Relaxed structures: P-3m1 SnS2(0001) on Fm-3m SrO(100)

6 cells of SnS2(0001) on 5 of SrO(100), with [11-20] along [011]; the film is strained by −0.6% and −4.4% in the plane and +2.9% along its normal. The learned potential PET-MAD placed the film on the substrate, for up to three pairs of terminations. DFT then relaxed up to 6 Å on each side of the interface, with the rest of the substrate held and the rest of the film rigid, and the same atoms of each slab alone.

The strained slab of P-3m1 SnS2(0001) alone (48 S and 24 Sn atoms), relaxed in r2SCAN+rVV10:
72
Lattice="3.6408 0 0 0 18.2039 0 0 0 34.56" pbc="T T F"
S 2.686 1.076 6.687
S 0.866 4.11 6.688
S 2.687 7.142 6.689
S 0.866 10.178 6.687
S 2.686 13.211 6.688
S 0.865 16.247 6.689
Sn 0.864 0.074 8.185
Sn 2.686 3.107 8.185
Sn 0.866 6.141 8.185
Sn 2.686 9.175 8.184
Sn 0.865 12.209 8.185
Sn 2.685 15.243 8.184
S 0.863 2.106 9.682
S 2.683 5.137 9.682
S 0.864 8.172 9.682
S 2.683 11.207 9.681
S 0.862 14.241 9.681
S 2.682 17.274 9.681
S 2.681 1.152 12.729
S 0.86 4.186 12.729
S 2.681 7.22 12.729
S 0.86 10.254 12.729
S 2.681 13.288 12.729
S 0.86 16.322 12.729
Sn 0.859 0.148 14.229
Sn 2.68 3.182 14.229
Sn 0.859 6.216 14.229
Sn 2.68 9.25 14.229
Sn 0.859 12.284 14.229
Sn 2.68 15.318 14.229
S 0.859 2.176 15.727
S 2.679 5.21 15.727
S 0.859 8.244 15.727
S 2.679 11.278 15.727
S 0.859 14.312 15.727
S 2.679 17.346 15.727
S 2.681 1.152 18.83
S 0.86 4.186 18.83
S 2.681 7.22 18.83
S 0.86 10.254 18.83
S 2.681 13.288 18.83
S 0.86 16.322 18.83
Sn 0.859 0.148 20.33
Sn 2.68 3.182 20.33
Sn 0.859 6.216 20.33
Sn 2.68 9.25 20.33
Sn 0.859 12.284 20.33
Sn 2.68 15.318 20.33
S 0.859 2.176 21.827
S 2.679 5.21 21.827
S 0.859 8.244 21.827
S 2.679 11.278 21.827
S 0.859 14.312 21.827
S 2.679 17.346 21.827
S 2.684 1.218 24.879
S 0.864 4.252 24.879
S 2.684 7.285 24.879
S 0.864 10.319 24.879
S 2.684 13.354 24.879
S 0.864 16.387 24.879
Sn 0.865 0.217 26.376
Sn 2.686 3.251 26.376
Sn 0.865 6.285 26.376
Sn 2.686 9.319 26.376
Sn 0.865 12.353 26.376
Sn 2.686 15.387 26.376
S 0.864 2.247 27.873
S 2.684 5.28 27.873
S 0.864 8.315 27.873
S 2.684 11.348 27.873
S 0.864 14.382 27.873
S 2.684 17.416 27.873
